Relaxed crystal structures

CrZn16Sn15Sb16As16 (P1), relaxed in r2SCAN+rVV10:
{"group": "P1", "cell": {"a": 12.095, "b": 12.094, "c": 14.793, "alpha": 114.06, "beta": 114.01, "gamma": 90}, "sites": [["Zn", "1a", 0.4304, 0.0698, 0], ["Zn", "1a", 0.0716, 0.4243, 0.2436], ["Zn", "1a", 0.4285, 0.0685, 0.4943], ["Zn", "1a", 0.0696, 0.4306, 0.7451], ["Zn", "1a", 0.4293, 0.569, -0.0058], ["Zn", "1a", 0.0743, 0.933, 0.2468], ["Zn", "1a", 0.4299, 0.5628, 0.4901], ["Zn", "1a", 0.0703, 0.9299, 0.7463], ["Zn", "1a", 0.9333, 0.0726, -0.0029], ["Zn", "1a", 0.5678, 0.4299, 0.2471], ["Zn", "1a", 0.9304, 0.07, 0.4958], ["Zn", "1a", 0.5694, 0.4292, 0.7443], ["Zn", "1a", 0.9308, 0.5695, -0.0044], ["Zn", "1a", 0.568, 0.9312, 0.2434], ["Zn", "1a", 0.9306, 0.5687, 0.4954], ["Zn", "1a", 0.5699, 0.9275, 0.7455], ["Cr", "1a", 0.2859, 0.1781, 0.2454], ["Sn", "1a", 0.1796, 0.2937, -0.0039], ["Sn", "1a", 0.2951, 0.1787, 0.7457], ["Sn", "1a", 0.1817, 0.2918, 0.4938], ["Sn", "1a", 0.2946, 0.6793, 0.2446], ["Sn", "1a", 0.1841, 0.8006, -0.0005], ["Sn", "1a", 0.295, 0.6793, 0.745], ["Sn", "1a", 0.1799, 0.7934, 0.4943], ["Sn", "1a", 0.7955, 0.1796, 0.2456], ["Sn", "1a", 0.6796, 0.2936, -0.0049], ["Sn", "1a", 0.7945, 0.1797, 0.7445], ["Sn", "1a", 0.6742, 0.2938, 0.4908], ["Sn", "1a", 0.7951, 0.6791, 0.2451], ["Sn", "1a", 0.6807, 0.795, -0.0043], ["Sn", "1a", 0.7956, 0.6787, 0.7453], ["Sn", "1a", 0.6795, 0.7944, 0.4953], ["Sb", "1a", 0.3816, 0.4921, 0.1193], ["Sb", "1a", 0.4769, 0.3646, 0.3569], ["Sb", "1a", 0.3819, 0.4925, 0.619], ["Sb", "1a", 0.4931, 0.3811, 0.8695], ["Sb", "1a", 0.3787, 1.0085, 0.1324], ["Sb", "1a", 0.4929, 0.8814, 0.3693], ["Sb", "1a", 0.3826, 0.9917, 0.62], ["Sb", "1a", 0.4923, 0.8828, 0.8719], ["Sb", "1a", 0.8833, 0.4908, 0.1201], ["Sb", "1a", 0.9944, 0.3812, 0.3703], ["Sb", "1a", 0.8794, 0.4903, 0.6179], ["Sb", "1a", 0.9935, 0.3814, 0.8698], ["Sb", "1a", 0.8831, 0.9932, 0.1202], ["Sb", "1a", 0.9939, 0.8826, 0.3695], ["Sb", "1a", 0.8822, 0.9922, 0.62], ["Sb", "1a", 0.9931, 0.8816, 0.8706], ["As", "1a", 0.2484, 0.1099, 0.3668], ["As", "1a", 0.117, 0.2385, 0.1248], ["As", "1a", 0.2446, 0.1056, 0.872], ["As", "1a", 0.1075, 0.2434, 0.6211], ["As", "1a", 0.2428, 0.6044, 0.3692], ["As", "1a", 0.1066, 0.7438, 0.1206], ["As", "1a", 0.2427, 0.6085, 0.8715], ["As", "1a", 0.1063, 0.743, 0.6204], ["As", "1a", 0.743, 0.106, 0.3706], ["As", "1a", 0.6067, 0.2438, 0.1219], ["As", "1a", 0.744, 0.105, 0.8703], ["As", "1a", 0.6054, 0.2421, 0.6192], ["As", "1a", 0.743, 0.6053, 0.371], ["As", "1a", 0.6057, 0.743, 0.1202], ["As", "1a", 0.7433, 0.6055, 0.8708], ["As", "1a", 0.6051, 0.7391, 0.619]]}

FeZn15Sn16Sb16As16 (P1), relaxed in r2SCAN+rVV10:
{"group": "P1", "cell": {"a": 12.139, "b": 12.126, "c": 14.823, "alpha": 114.04, "beta": 114.07, "gamma": 90}, "sites": [["Fe", "1a", 0.43, 0.0729, 0.9998], ["Zn", "1a", 0.0703, 0.4306, 0.2504], ["Zn", "1a", 0.4301, 0.0697, 0.4999], ["Zn", "1a", 0.0701, 0.4303, 0.7498], ["Zn", "1a", 0.4303, 0.5696, 0], ["Zn", "1a", 0.0699, 0.9306, 0.2504], ["Zn", "1a", 0.4306, 0.5699, 0.5001], ["Zn", "1a", 0.0685, 0.9297, 0.7497], ["Zn", "1a", 0.9305, 0.0698, 0.0002], ["Zn", "1a", 0.5695, 0.43, 0.2498], ["Zn", "1a", 0.9303, 0.07, 0.5], ["Zn", "1a", 0.5697, 0.4301, 0.75], ["Zn", "1a", 0.9305, 0.57, 0], ["Zn", "1a", 0.5696, 0.9302, 0.2488], ["Zn", "1a", 0.9303, 0.5698, 0.5001], ["Zn", "1a", 0.5703, 0.9306, 0.7511], ["Sn", "1a", 0.2955, 0.1791, 0.249], ["Sn", "1a", 0.1791, 0.2948, -0.0002], ["Sn", "1a", 0.2956, 0.1796, 0.7503], ["Sn", "1a", 0.1807, 0.2955, 0.5003], ["Sn", "1a", 0.2948, 0.6798, 0.2497], ["Sn", "1a", 0.1808, 0.7952, 0.0007], ["Sn", "1a", 0.2954, 0.6813, 0.7509], ["Sn", "1a", 0.1802, 0.7952, 0.5001], ["Sn", "1a", 0.7956, 0.18, 0.2503], ["Sn", "1a", 0.6809, 0.2953, 0.0005], ["Sn", "1a", 0.795, 0.1804, 0.75], ["Sn", "1a", 0.6799, 0.2951, 0.4999], ["Sn", "1a", 0.7953, 0.6801, 0.2499], ["Sn", "1a", 0.6797, 0.7945, -0.0007], ["Sn", "1a", 0.7952, 0.6798, 0.75], ["Sn", "1a", 0.6795, 0.7951, 0.4995], ["Sb", "1a", 0.3815, 0.4928, 0.1243], ["Sb", "1a", 0.4931, 0.3818, 0.3745], ["Sb", "1a", 0.3823, 0.4942, 0.6253], ["Sb", "1a", 0.4936, 0.3817, 0.8749], ["Sb", "1a", 0.3825, 0.9936, 0.1212], ["Sb", "1a", 0.4926, 0.8821, 0.3737], ["Sb", "1a", 0.3824, 0.9929, 0.6248], ["Sb", "1a", 0.493, 0.8851, 0.8772], ["Sb", "1a", 0.8826, 0.4936, 0.1249], ["Sb", "1a", 0.9937, 0.3822, 0.3749], ["Sb", "1a", 0.8819, 0.493, 0.6245], ["Sb", "1a", 0.9931, 0.3824, 0.8744], ["Sb", "1a", 0.8817, 0.9929, 0.1246], ["Sb", "1a", 0.9933, 0.882, 0.3748], ["Sb", "1a", 0.8815, 0.9934, 0.6244], ["Sb", "1a", 0.9933, 0.8816, 0.875], ["As", "1a", 0.2438, 0.1069, 0.3752], ["As", "1a", 0.1068, 0.2435, 0.1257], ["As", "1a", 0.2433, 0.1058, 0.8758], ["As", "1a", 0.1071, 0.2433, 0.6255], ["As", "1a", 0.2439, 0.607, 0.3756], ["As", "1a", 0.1065, 0.7436, 0.1255], ["As", "1a", 0.2436, 0.6068, 0.8754], ["As", "1a", 0.1068, 0.7437, 0.6254], ["As", "1a", 0.7432, 0.1066, 0.3752], ["As", "1a", 0.6059, 0.2418, 0.1245], ["As", "1a", 0.744, 0.1069, 0.8754], ["As", "1a", 0.6065, 0.2434, 0.6251], ["As", "1a", 0.7434, 0.6065, 0.3751], ["As", "1a", 0.6069, 0.7431, 0.1251], ["As", "1a", 0.7437, 0.6062, 0.8751], ["As", "1a", 0.6068, 0.7438, 0.6257]]}

ZnSnSbAs (Cc), relaxed in r2SCANh:
{"group": "Cc", "cell": {"a": 8.6, "b": 8.6, "c": 7.43, "beta": 125.15}, "sites": [["Zn", "4a", 0, 0.139, 0], ["Sn", "4a", 0.0244, 0.3851, 0.4999], ["Sb", "4a", 0.1259, 0.1127, 0.7505], ["As", "4a", 0.1485, 0.3644, 0.2494]]}

CoZn15Sn16Sb16As16 (P1), relaxed in r2SCAN+rVV10:
{"group": "P1", "cell": {"a": 12.113, "b": 12.112, "c": 14.827, "alpha": 114.03, "beta": 114.06, "gamma": 89.99}, "sites": [["Co", "1a", 0.4303, 0.0694, 1.0002], ["Zn", "1a", 0.0697, 0.4302, 0.2499], ["Zn", "1a", 0.4304, 0.07, 0.4999], ["Zn", "1a", 0.07, 0.4301, 0.7499], ["Zn", "1a", 0.4303, 0.5695, -0.0004], ["Zn", "1a", 0.0701, 0.9307, 0.2504], ["Zn", "1a", 0.4304, 0.5703, 0.5002], ["Zn", "1a", 0.0715, 0.9309, 0.7512], ["Zn", "1a", 0.9306, 0.0701, 0.0004], ["Zn", "1a", 0.5694, 0.4287, 0.2492], ["Zn", "1a", 0.9303, 0.07, 0.4999], ["Zn", "1a", 0.5699, 0.4303, 0.7499], ["Zn", "1a", 0.9305, 0.5698, 0], ["Zn", "1a", 0.5692, 0.9303, 0.2487], ["Zn", "1a", 0.9304, 0.57, 0.5], ["Zn", "1a", 0.5695, 0.9309, 0.7511], ["Sn", "1a", 0.296, 0.1795, 0.2493], ["Sn", "1a", 0.1816, 0.2936, 0.0002], ["Sn", "1a", 0.2951, 0.1789, 0.7505], ["Sn", "1a", 0.1801, 0.2954, 0.5], ["Sn", "1a", 0.295, 0.6798, 0.2498], ["Sn", "1a", 0.1811, 0.7957, 0.0001], ["Sn", "1a", 0.296, 0.6818, 0.7511], ["Sn", "1a", 0.1802, 0.7951, 0.5], ["Sn", "1a", 0.7933, 0.1799, 0.249], ["Sn", "1a", 0.6783, 0.2938, -0.0002], ["Sn", "1a", 0.7954, 0.1804, 0.7504], ["Sn", "1a", 0.6802, 0.295, 0.4999], ["Sn", "1a", 0.7951, 0.6799, 0.2498], ["Sn", "1a", 0.6796, 0.796, -0.0003], ["Sn", "1a", 0.7953, 0.6801, 0.75], ["Sn", "1a", 0.6804, 0.7955, 0.5], ["Sb", "1a", 0.3823, 0.4933, 0.1246], ["Sb", "1a", 0.4934, 0.3824, 0.375], ["Sb", "1a", 0.3822, 0.4942, 0.6251], ["Sb", "1a", 0.4928, 0.3814, 0.8741], ["Sb", "1a", 0.3836, 0.9949, 0.1209], ["Sb", "1a", 0.493, 0.8824, 0.3739], ["Sb", "1a", 0.3823, 0.9932, 0.6244], ["Sb", "1a", 0.492, 0.8878, 0.8783], ["Sb", "1a", 0.8812, 0.4923, 0.1241], ["Sb", "1a", 0.9925, 0.3819, 0.3742], ["Sb", "1a", 0.8822, 0.4933, 0.6247], ["Sb", "1a", 0.9946, 0.3817, 0.8752], ["Sb", "1a", 0.882, 0.9938, 0.125], ["Sb", "1a", 0.9933, 0.882, 0.3746], ["Sb", "1a", 0.8832, 0.9939, 0.6254], ["Sb", "1a", 0.9935, 0.8823, 0.8748], ["As", "1a", 0.244, 0.1071, 0.3752], ["As", "1a", 0.1073, 0.2436, 0.1256], ["As", "1a", 0.2495, 0.1046, 0.879], ["As", "1a", 0.1071, 0.2433, 0.6254], ["As", "1a", 0.2434, 0.6067, 0.3752], ["As", "1a", 0.107, 0.7441, 0.1254], ["As", "1a", 0.2437, 0.6069, 0.8752], ["As", "1a", 0.107, 0.7438, 0.6255], ["As", "1a", 0.7432, 0.1065, 0.375], ["As", "1a", 0.6006, 0.2384, 0.1219], ["As", "1a", 0.7437, 0.1069, 0.8756], ["As", "1a", 0.6071, 0.2436, 0.6255], ["As", "1a", 0.7431, 0.6061, 0.3749], ["As", "1a", 0.6067, 0.7434, 0.1249], ["As", "1a", 0.7433, 0.607, 0.8753], ["As", "1a", 0.6066, 0.7443, 0.6258]]}

MoZn16Sn15Sb16As16 (P1), relaxed in r2SCAN+rVV10:
{"group": "P1", "cell": {"a": 12.106, "b": 12.097, "c": 14.805, "alpha": 114.03, "beta": 114.03, "gamma": 90}, "sites": [["Zn", "1a", 0.4304, 0.0698, 0], ["Zn", "1a", 0.0702, 0.4251, 0.2458], ["Zn", "1a", 0.4286, 0.0682, 0.495], ["Zn", "1a", 0.0688, 0.4303, 0.7465], ["Zn", "1a", 0.4284, 0.5683, -0.0052], ["Zn", "1a", 0.0714, 0.931, 0.2463], ["Zn", "1a", 0.4291, 0.5646, 0.4924], ["Zn", "1a", 0.0694, 0.9295, 0.7467], ["Zn", "1a", 0.9299, 0.0698, -0.0039], ["Zn", "1a", 0.5676, 0.4306, 0.2474], ["Zn", "1a", 0.9297, 0.0696, 0.4969], ["Zn", "1a", 0.5687, 0.429, 0.7454], ["Zn", "1a", 0.9297, 0.5688, -0.0036], ["Zn", "1a", 0.5688, 0.9298, 0.245], ["Zn", "1a", 0.9296, 0.569, 0.4967], ["Zn", "1a", 0.5683, 0.9277, 0.7459], ["Mo", "1a", 0.2873, 0.1778, 0.2462], ["Sn", "1a", 0.1793, 0.2931, -0.0034], ["Sn", "1a", 0.2946, 0.1785, 0.7467], ["Sn", "1a", 0.1804, 0.2937, 0.4964], ["Sn", "1a", 0.2937, 0.6789, 0.2455], ["Sn", "1a", 0.182, 0.7989, -0.0006], ["Sn", "1a", 0.294, 0.6794, 0.7459], ["Sn", "1a", 0.1791, 0.7933, 0.495], ["Sn", "1a", 0.7947, 0.1794, 0.2465], ["Sn", "1a", 0.6788, 0.2936, -0.0039], ["Sn", "1a", 0.7936, 0.1793, 0.7453], ["Sn", "1a", 0.6752, 0.2935, 0.4927], ["Sn", "1a", 0.7947, 0.6788, 0.2461], ["Sn", "1a", 0.6794, 0.7944, -0.0037], ["Sn", "1a", 0.7946, 0.6785, 0.7463], ["Sn", "1a", 0.6788, 0.7943, 0.4963], ["Sb", "1a", 0.3806, 0.492, 0.1201], ["Sb", "1a", 0.4787, 0.367, 0.3598], ["Sb", "1a", 0.3816, 0.4931, 0.6206], ["Sb", "1a", 0.4925, 0.3808, 0.8704], ["Sb", "1a", 0.379, 1.0057, 0.1317], ["Sb", "1a", 0.4922, 0.8807, 0.3699], ["Sb", "1a", 0.3812, 0.9918, 0.6201], ["Sb", "1a", 0.4916, 0.8823, 0.8723], ["Sb", "1a", 0.8826, 0.4906, 0.1211], ["Sb", "1a", 0.9929, 0.3813, 0.3716], ["Sb", "1a", 0.8792, 0.4908, 0.6196], ["Sb", "1a", 0.9925, 0.3808, 0.8709], ["Sb", "1a", 0.8813, 0.9926, 0.1206], ["Sb", "1a", 0.9931, 0.8824, 0.3705], ["Sb", "1a", 0.8813, 0.9921, 0.6209], ["Sb", "1a", 0.9922, 0.8809, 0.8708], ["As", "1a", 0.2457, 0.1097, 0.3676], ["As", "1a", 0.1139, 0.2375, 0.1251], ["As", "1a", 0.2439, 0.105, 0.8726], ["As", "1a", 0.1066, 0.2432, 0.6224], ["As", "1a", 0.2421, 0.6044, 0.3702], ["As", "1a", 0.1056, 0.7429, 0.1213], ["As", "1a", 0.242, 0.608, 0.8722], ["As", "1a", 0.1057, 0.7429, 0.621], ["As", "1a", 0.7426, 0.1056, 0.3714], ["As", "1a", 0.6063, 0.2439, 0.1229], ["As", "1a", 0.7424, 0.105, 0.8709], ["As", "1a", 0.6049, 0.2422, 0.6202], ["As", "1a", 0.7424, 0.6057, 0.372], ["As", "1a", 0.6051, 0.742, 0.1209], ["As", "1a", 0.7425, 0.6053, 0.8717], ["As", "1a", 0.6047, 0.7397, 0.6203]]}

NiZn15Sn16Sb16As16 (P1), relaxed in r2SCAN+rVV10:
{"group": "P1", "cell": {"a": 12.118, "b": 12.076, "c": 14.792, "alpha": 113.97, "beta": 113.84, "gamma": 89.98}, "sites": [["Ni", "1a", 0.4296, 0.0808, 0.9998], ["Zn", "1a", 0.0705, 0.4304, 0.2498], ["Zn", "1a", 0.4305, 0.0699, 0.4996], ["Zn", "1a", 0.0703, 0.4305, 0.75], ["Zn", "1a", 0.43, 0.5694, -0.0005], ["Zn", "1a", 0.0712, 0.9305, 0.2505], ["Zn", "1a", 0.4302, 0.5707, 0.5008], ["Zn", "1a", 0.0661, 0.9287, 0.7478], ["Zn", "1a", 0.9309, 0.0699, 0.0007], ["Zn", "1a", 0.5702, 0.4271, 0.2491], ["Zn", "1a", 0.9308, 0.0707, 0.5005], ["Zn", "1a", 0.5698, 0.4305, 0.7513], ["Zn", "1a", 0.9305, 0.5712, 0], ["Zn", "1a", 0.5689, 0.9317, 0.2467], ["Zn", "1a", 0.9297, 0.57, 0.4999], ["Zn", "1a", 0.5683, 0.9328, 0.7531], ["Sn", "1a", 0.2974, 0.1783, 0.2473], ["Sn", "1a", 0.1813, 0.2913, -0.0013], ["Sn", "1a", 0.2942, 0.1772, 0.7515], ["Sn", "1a", 0.1825, 0.2963, 0.5013], ["Sn", "1a", 0.2949, 0.6787, 0.2484], ["Sn", "1a", 0.1836, 0.7987, 0.0007], ["Sn", "1a", 0.2967, 0.6847, 0.7529], ["Sn", "1a", 0.1799, 0.7947, 0.4998], ["Sn", "1a", 0.7982, 0.1816, 0.2521], ["Sn", "1a", 0.6791, 0.294, 0.0018], ["Sn", "1a", 0.7948, 0.1806, 0.7506], ["Sn", "1a", 0.68, 0.295, 0.5001], ["Sn", "1a", 0.7953, 0.6804, 0.25], ["Sn", "1a", 0.6775, 0.7985, -0.0004], ["Sn", "1a", 0.7941, 0.6799, 0.7499], ["Sn", "1a", 0.6777, 0.7955, 0.4988], ["Sb", "1a", 0.3825, 0.4907, 0.1237], ["Sb", "1a", 0.4934, 0.3824, 0.3752], ["Sb", "1a", 0.3835, 0.4959, 0.6272], ["Sb", "1a", 0.4922, 0.3795, 0.8749], ["Sb", "1a", 0.3874, 0.997, 0.1157], ["Sb", "1a", 0.4912, 0.8822, 0.3715], ["Sb", "1a", 0.3816, 0.9926, 0.6241], ["Sb", "1a", 0.4884, 0.8954, 0.8832], ["Sb", "1a", 0.8818, 0.4925, 0.1244], ["Sb", "1a", 0.9955, 0.3832, 0.3761], ["Sb", "1a", 0.8817, 0.4929, 0.6247], ["Sb", "1a", 0.9942, 0.3814, 0.8749], ["Sb", "1a", 0.8827, 0.9929, 0.1254], ["Sb", "1a", 0.9934, 0.8822, 0.3748], ["Sb", "1a", 0.88, 0.9929, 0.6236], ["Sb", "1a", 0.9923, 0.8811, 0.8743], ["As", "1a", 0.2449, 0.1069, 0.3745], ["As", "1a", 0.1077, 0.2429, 0.1254], ["As", "1a", 0.2447, 0.0973, 0.8762], ["As", "1a", 0.1077, 0.243, 0.6259], ["As", "1a", 0.2438, 0.6063, 0.375], ["As", "1a", 0.1079, 0.7442, 0.1247], ["As", "1a", 0.2434, 0.6069, 0.8753], ["As", "1a", 0.1062, 0.7428, 0.625], ["As", "1a", 0.7438, 0.1063, 0.3755], ["As", "1a", 0.6043, 0.2351, 0.1246], ["As", "1a", 0.7438, 0.1068, 0.8766], ["As", "1a", 0.6064, 0.2436, 0.6259], ["As", "1a", 0.7425, 0.6057, 0.3748], ["As", "1a", 0.6065, 0.743, 0.1248], ["As", "1a", 0.7421, 0.6078, 0.8761], ["As", "1a", 0.6053, 0.7451, 0.6269]]}

CuZn16Sn15Sb16As16 (P1), relaxed in r2SCAN+rVV10:
{"group": "P1", "cell": {"a": 12.084, "b": 12.06, "c": 14.758, "alpha": 114.09, "beta": 113.84, "gamma": 90.01}, "sites": [["Zn", "1a", 0.4304, 0.0698, 0], ["Zn", "1a", 0.0727, 0.4202, 0.2395], ["Zn", "1a", 0.4254, 0.0703, 0.4907], ["Zn", "1a", 0.0723, 0.4304, 0.7448], ["Zn", "1a", 0.43, 0.5688, -0.0062], ["Zn", "1a", 0.079, 0.9355, 0.2476], ["Zn", "1a", 0.4313, 0.5599, 0.4867], ["Zn", "1a", 0.072, 0.9293, 0.7456], ["Zn", "1a", 0.9345, 0.0759, -0.0032], ["Zn", "1a", 0.5683, 0.428, 0.248], ["Zn", "1a", 0.9323, 0.0702, 0.495], ["Zn", "1a", 0.5706, 0.4285, 0.7424], ["Zn", "1a", 0.9327, 0.5697, -0.0059], ["Zn", "1a", 0.5665, 0.9334, 0.2417], ["Zn", "1a", 0.9319, 0.5677, 0.494], ["Zn", "1a", 0.5701, 0.9267, 0.7433], ["Cu", "1a", 0.2888, 0.1795, 0.2434], ["Sn", "1a", 0.1779, 0.2915, -0.0023], ["Sn", "1a", 0.2955, 0.1777, 0.7442], ["Sn", "1a", 0.1836, 0.2864, 0.4888], ["Sn", "1a", 0.2962, 0.6785, 0.2428], ["Sn", "1a", 0.1885, 0.8048, 0.0008], ["Sn", "1a", 0.2965, 0.6777, 0.7434], ["Sn", "1a", 0.1812, 0.7923, 0.4922], ["Sn", "1a", 0.797, 0.179, 0.2444], ["Sn", "1a", 0.6808, 0.294, -0.0064], ["Sn", "1a", 0.7955, 0.1796, 0.7431], ["Sn", "1a", 0.675, 0.2956, 0.4893], ["Sn", "1a", 0.7958, 0.6789, 0.2438], ["Sn", "1a", 0.6817, 0.7953, -0.0049], ["Sn", "1a", 0.7976, 0.6785, 0.7444], ["Sn", "1a", 0.6804, 0.7935, 0.4935], ["Sb", "1a", 0.3821, 0.4887, 0.1177], ["Sb", "1a", 0.4742, 0.3578, 0.3528], ["Sb", "1a", 0.3826, 0.4897, 0.6158], ["Sb", "1a", 0.4934, 0.3809, 0.868], ["Sb", "1a", 0.3806, 1.0151, 0.1354], ["Sb", "1a", 0.4937, 0.882, 0.3688], ["Sb", "1a", 0.3837, 0.9909, 0.6177], ["Sb", "1a", 0.4928, 0.8824, 0.8708], ["Sb", "1a", 0.8851, 0.4907, 0.1188], ["Sb", "1a", 0.9966, 0.3799, 0.3689], ["Sb", "1a", 0.8826, 0.4897, 0.6178], ["Sb", "1a", 0.9954, 0.3805, 0.869], ["Sb", "1a", 0.8856, 0.9923, 0.1191], ["Sb", "1a", 0.995, 0.8821, 0.3678], ["Sb", "1a", 0.8837, 0.9911, 0.6187], ["Sb", "1a", 0.9945, 0.8827, 0.8709], ["As", "1a", 0.2524, 0.1103, 0.3592], ["As", "1a", 0.1216, 0.2327, 0.1273], ["As", "1a", 0.2452, 0.1055, 0.8716], ["As", "1a", 0.1093, 0.2432, 0.6195], ["As", "1a", 0.2436, 0.6015, 0.3665], ["As", "1a", 0.1083, 0.7443, 0.1195], ["As", "1a", 0.2443, 0.6089, 0.8714], ["As", "1a", 0.1077, 0.7418, 0.619], ["As", "1a", 0.7444, 0.1055, 0.3701], ["As", "1a", 0.6078, 0.2432, 0.1206], ["As", "1a", 0.744, 0.104, 0.8683], ["As", "1a", 0.6063, 0.241, 0.6172], ["As", "1a", 0.744, 0.6034, 0.3696], ["As", "1a", 0.6055, 0.7436, 0.1199], ["As", "1a", 0.7444, 0.605, 0.8699], ["As", "1a", 0.6062, 0.7372, 0.6174]]}

RuZn16Sn15Sb16As16 (P1), relaxed in r2SCAN+rVV10:
{"group": "P1", "cell": {"a": 12.08, "b": 12.074, "c": 14.779, "alpha": 113.97, "beta": 114.04, "gamma": 90}, "sites": [["Zn", "1a", 0.4304, 0.0698, 0], ["Zn", "1a", 0.0727, 0.4213, 0.2447], ["Zn", "1a", 0.4287, 0.0677, 0.4919], ["Zn", "1a", 0.0697, 0.4286, 0.7451], ["Zn", "1a", 0.4286, 0.5666, -0.0068], ["Zn", "1a", 0.0742, 0.9308, 0.2447], ["Zn", "1a", 0.4281, 0.5616, 0.49], ["Zn", "1a", 0.0702, 0.928, 0.7458], ["Zn", "1a", 0.9343, 0.0687, -0.0029], ["Zn", "1a", 0.5663, 0.4274, 0.2462], ["Zn", "1a", 0.9305, 0.069, 0.4959], ["Zn", "1a", 0.569, 0.4271, 0.7437], ["Zn", "1a", 0.9303, 0.5671, -0.0053], ["Zn", "1a", 0.5679, 0.93, 0.2438], ["Zn", "1a", 0.9303, 0.5674, 0.4957], ["Zn", "1a", 0.5693, 0.9267, 0.7448], ["Ru", "1a", 0.2904, 0.1764, 0.245], ["Sn", "1a", 0.1794, 0.2903, -0.0027], ["Sn", "1a", 0.2948, 0.1771, 0.7453], ["Sn", "1a", 0.1828, 0.2895, 0.4925], ["Sn", "1a", 0.2939, 0.6768, 0.2436], ["Sn", "1a", 0.1844, 0.7999, -0.0003], ["Sn", "1a", 0.2943, 0.6776, 0.7444], ["Sn", "1a", 0.1797, 0.7923, 0.4937], ["Sn", "1a", 0.7958, 0.1781, 0.2457], ["Sn", "1a", 0.6798, 0.2919, -0.0052], ["Sn", "1a", 0.7944, 0.1778, 0.7441], ["Sn", "1a", 0.673, 0.2922, 0.4896], ["Sn", "1a", 0.7954, 0.6773, 0.2447], ["Sn", "1a", 0.6796, 0.793, -0.0051], ["Sn", "1a", 0.7949, 0.6766, 0.7449], ["Sn", "1a", 0.6795, 0.7928, 0.495], ["Sb", "1a", 0.3805, 0.4895, 0.1182], ["Sb", "1a", 0.4706, 0.3602, 0.3542], ["Sb", "1a", 0.382, 0.4913, 0.6192], ["Sb", "1a", 0.4931, 0.3793, 0.8691], ["Sb", "1a", 0.3779, 1.0124, 0.1351], ["Sb", "1a", 0.4922, 0.8789, 0.3682], ["Sb", "1a", 0.382, 0.9913, 0.618], ["Sb", "1a", 0.4912, 0.8818, 0.8718], ["Sb", "1a", 0.8846, 0.4883, 0.1199], ["Sb", "1a", 0.9943, 0.3798, 0.3709], ["Sb", "1a", 0.8788, 0.4884, 0.6177], ["Sb", "1a", 0.9938, 0.379, 0.8701], ["Sb", "1a", 0.882, 0.991, 0.1197], ["Sb", "1a", 0.9942, 0.8823, 0.369], ["Sb", "1a", 0.8822, 0.9905, 0.6195], ["Sb", "1a", 0.9928, 0.8791, 0.8695], ["As", "1a", 0.2498, 0.1089, 0.3597], ["As", "1a", 0.1218, 0.2326, 0.1299], ["As", "1a", 0.2442, 0.1037, 0.8716], ["As", "1a", 0.1077, 0.2421, 0.6203], ["As", "1a", 0.242, 0.603, 0.3686], ["As", "1a", 0.106, 0.7415, 0.1195], ["As", "1a", 0.2422, 0.6073, 0.8713], ["As", "1a", 0.1059, 0.7415, 0.6196], ["As", "1a", 0.7427, 0.1044, 0.3703], ["As", "1a", 0.6071, 0.2426, 0.122], ["As", "1a", 0.7453, 0.1033, 0.8709], ["As", "1a", 0.6054, 0.2406, 0.6185], ["As", "1a", 0.7421, 0.603, 0.3705], ["As", "1a", 0.6045, 0.7414, 0.1197], ["As", "1a", 0.7427, 0.6036, 0.8705], ["As", "1a", 0.6042, 0.7371, 0.6182]]}
